Relaxed structures from a DFT study of perovskite SrTiO3 with 1 La for Sr and 1 N for O in 4 formula units; lowest arrangement found, stress-free

They can include metastable forms, forms that only their symmetry keeps from distorting, and reference structures, such as a clean host or a free molecule. Many lattices were held, and may come from another functional. Learned potentials proposed many of the starting structures, and made any amorphous part.

A crystal, started in the perovskite structure (1 La, 1 N, 11 O, 3 Sr and 4 Ti atoms), loosely relaxed in PBEsol with the lattice free:
20
Lattice="3.8734 3.8685 0.0009 3.8718 -3.8668 0.0022 -0.003 0.0014 -7.9003" pbc="T T T"
O 3.9 -1.647 -5.953
O 1.62 0.029 -6.015
O 6.141 -0.003 -5.958
Ti 5.782 -1.922 -5.898
O 3.863 1.67 -5.933
Ti 5.781 1.935 -5.937
O 1.961 -1.894 -3.997
O 1.932 1.921 -3.977
Sr 3.864 -3.857 -3.946
Sr 3.855 0.005 -3.947
Ti 5.801 -1.927 -1.989
O 2.211 0.033 -1.981
O 5.535 -0.007 -2.032
O 3.859 2.269 -1.971
O 3.895 -2.246 -1.948
Ti 5.799 1.939 -1.886
O 5.838 -1.882 -0.021
Sr 3.859 0.007 -0.006
La 7.724 0.002 -0.002
N 5.815 1.917 -0.02

A crystal, started in the perovskite structure (1 La, 1 N, 11 O, 3 Sr and 4 Ti atoms), relaxed in PBEsol with the lattice free:
20
Lattice="3.8687 3.9498 0.0063 3.8691 -3.9502 -0.0043 -0.002 -0.0106 -7.753" pbc="T T T"
Sr 3.902 -0.021 -7.75
O 2.206 -2.023 -7.746
O 5.53 -1.967 -7.744
O 3.865 1.921 -6.08
O 1.872 0.007 -5.814
O 5.85 0.009 -5.788
Ti 1.957 1.917 -5.801
Ti 5.816 1.926 -5.792
O 3.865 -1.855 -5.503
O 2.234 1.948 -3.908
O 5.498 1.934 -3.909
La 3.913 -0.005 -3.774
Sr 3.858 3.923 -3.832
O 3.863 -2.019 -2.271
N 2.021 -0.01 -1.994
O 5.68 -0.009 -2.03
Ti 1.949 -1.909 -1.901
Ti 1.944 1.885 -1.898
O 3.865 2.032 -1.696
Sr 3.86 3.92 -0.004

A crystal, started in the perovskite structure (1 La, 1 N, 11 O, 3 Sr and 4 Ti atoms), relaxed in r2SCAN+rVV10 with the lattice free:
20
Lattice="3.8821 3.953 0.0056 3.8819 -3.9527 -0.0049 -0.0007 -0.0105 -7.7734" pbc="T T T"
O 2.187 -2.019 -7.762
O 5.577 -1.973 -7.761
O 3.879 1.919 -6.065
O 1.885 0.005 -5.82
O 5.868 0.007 -5.81
Ti 1.963 1.923 -5.824
Ti 5.837 1.935 -5.818
O 3.878 -1.868 -5.547
O 5.549 1.931 -3.918
O 2.208 1.962 -3.917
La 3.93 -0.007 -3.794
Sr 3.868 3.929 -3.848
O 3.878 -2.024 -2.242
N 2.029 -0.01 -1.996
O 5.707 -0.009 -2.018
Ti 1.953 -1.906 -1.912
Ti 1.952 1.884 -1.908
O 3.879 2.033 -1.725
Sr 3.922 -0.009 -0.001
Sr 3.865 3.927 -0.011

A crystal, started in the perovskite structure (1 La, 1 N, 11 O, 3 Sr and 4 Ti atoms), relaxed in LDA with the lattice free:
20
Lattice="3.8354 3.917 0.0053 3.8346 -3.9162 -0.0047 -0.0006 -0.0101 -7.6761" pbc="T T T"
O 2.204 -2.009 -7.663
O 5.47 -1.96 -7.662
O 3.837 1.914 -6.028
O 1.889 -0.008 -5.744
O 5.779 -0.007 -5.731
Ti 1.932 1.936 -5.75
Ti 5.759 1.942 -5.747
O 3.836 -1.88 -5.434
O 2.231 1.932 -3.864
O 5.444 1.908 -3.865
La 3.869 0.002 -3.756
Sr 3.822 3.898 -3.8
O 3.833 -1.992 -2.257
N 1.993 -0.011 -1.974
O 5.649 -0.013 -1.997
Ti 1.927 -1.894 -1.891
Ti 1.924 1.878 -1.886
O 3.834 2.001 -1.66
Sr 3.867 -0.001 -0.005
Sr 3.824 3.896 -0.011
